Relaxed structures: Zn0.6875Cd0.3125Se/ZnSe0.75Te0.25 on Zn0.75Cd0.25Se(001)

Each layer is strained to the substrate's lattice, and an alloy is one quasirandom cell.

Bulk ZnSe0.75Te0.25, strained in its (001) plane (12 Se, 4 Te and 16 Zn atoms), relaxed in r2SCAN+rVV10:
32
Lattice="8.1515 0 0 0 8.1515 0 0 0 11.4944" pbc="T T T"
Zn 0.1 4.064 0.643
Zn 0.015 0.009 0.72
Zn 4.058 0 0.738
Zn 3.974 4.077 0.661
Se 2.022 0.017 2.124
Se 6.127 0.019 2.122
Se 2.023 4.057 2.13
Te 6.126 4.061 2.127
Zn 2.033 2.031 3.54
Zn 1.952 6.118 3.462
Zn 6.208 6.207 3.587
Zn 6.119 1.951 3.657
Se 0.048 2.023 4.998
Se 4.029 2.023 4.992
Se 0.052 6.127 5.004
Te 4.033 6.128 5.002
Zn 0.104 0.004 6.407
Zn 0.093 4.07 6.393
Zn 3.969 0.094 6.491
Zn 3.983 3.983 6.468
Se 2.016 0.014 7.936
Te 6.131 0.014 7.928
Se 2.02 4.062 7.932
Te 6.131 4.061 7.929
Zn 2.029 2.028 9.337
Zn 2.036 6.125 9.325
Zn 6.126 2.037 9.532
Zn 6.11 6.114 9.507
Se 0.057 2.018 10.804
Se 4.023 2.02 10.805
Se 0.051 6.13 10.804
Se 4.021 6.132 10.805

A superlattice of the two layers (6 Cd, 42 Se, 6 Te and 42 Zn atoms), relaxed in r2SCAN:
96
Lattice="8.1515 0 0 0 8.1515 0 0 0 34.7293" pbc="T T T"
Zn 0.01 0.003 0.699
Zn 8.141 4.071 0.713
Cd 4.066 0.099 0.846
Zn 4.086 4 0.797
Se 2.015 4.058 2.157
Se 6.137 4.064 2.186
Se 1.881 0.008 2.257
Se 6.266 0.001 2.254
Zn 6.177 2.041 3.606
Zn 1.974 2.051 3.595
Zn 1.996 6.094 3.572
Zn 6.161 6.104 3.616
Se 4.068 1.947 4.88
Se 4.057 6.211 4.913
Se 0.007 2.054 5.052
Se 0.027 6.095 5.058
Zn 0.024 0.011 6.439
Zn 4.045 0.024 6.396
Zn 0.023 4.063 6.447
Cd 4.034 4.064 6.433
Se 6.102 0.001 7.762
Se 2.042 0.111 7.877
Se 6.219 4.077 7.865
Se 1.914 3.974 7.98
Zn 1.986 2.026 9.462
Cd 6.155 2.013 9.467
Cd 1.991 6.146 9.452
Cd 6.171 6.142 9.459
Se 3.964 2.141 10.914
Se 4.081 6 11.022
Se 0.101 2.007 11.066
Se 0.005 6.131 11.178
Zn 0.021 0.022 12.531
Cd 4.078 0.026 12.461
Zn 0.021 4.045 12.484
Zn 4.052 4.045 12.472
Se 6.107 4.05 13.866
Se 2.044 4.065 13.909
Se 6.208 0.008 13.987
Se 1.961 8.149 13.995
Zn 2.04 2.042 15.322
Zn 6.119 2.062 15.325
Zn 2.028 6.096 15.321
Zn 6.13 6.075 15.306
Se 0.009 2.036 16.698
Se 4.074 2.021 16.71
Se 0.004 6.103 16.72
Se 4.077 6.121 16.698
Zn 8.141 0.013 18.103
Zn 0.073 4.053 18.067
Zn 4.005 4.076 18.074
Zn 4.089 8.143 18.137
Se 2.021 0.013 19.496
Se 2.029 4.055 19.523
Se 6.134 0.016 19.554
Te 6.126 4.058 19.58
Zn 2.035 2.023 20.938
Zn 1.958 6.12 20.863
Zn 6.212 6.21 21.027
Zn 6.119 1.943 21.098
Se 0.059 2.019 22.422
Se 4.021 2.016 22.419
Se 0.065 6.126 22.43
Te 4.027 6.129 22.428
Zn 0.106 0.002 23.838
Zn 0.093 4.066 23.825
Zn 3.967 0.091 23.928
Zn 3.98 3.981 23.897
Se 2.017 0.013 25.373
Te 6.13 0.017 25.367
Se 2.021 4.062 25.372
Te 6.128 4.058 25.372
Zn 2.035 2.024 26.778
Zn 2.041 6.127 26.768
Zn 6.123 2.034 26.99
Zn 6.105 6.118 26.953
Se 0.055 6.144 28.248
Se 0.066 2.008 28.252
Se 4.017 2.018 28.272
Se 4.017 6.14 28.268
Zn 0.115 4.067 29.561
Zn 3.962 4.081 29.626
Zn 0.031 0.013 29.693
Zn 4.043 0.003 29.722
Te 6.146 4.065 31.044
Se 2.017 0.022 31.144
Se 6.131 0.029 31.086
Se 2.004 4.065 31.101
Zn 1.929 6.105 32.485
Zn 6.233 6.198 32.518
Zn 6.134 1.979 32.605
Zn 2.01 2.06 32.558
Se 4.064 2.13 33.934
Te 4.072 6.052 33.944
Se 0.006 2.031 34.023
Se 0.01 6.121 34.025
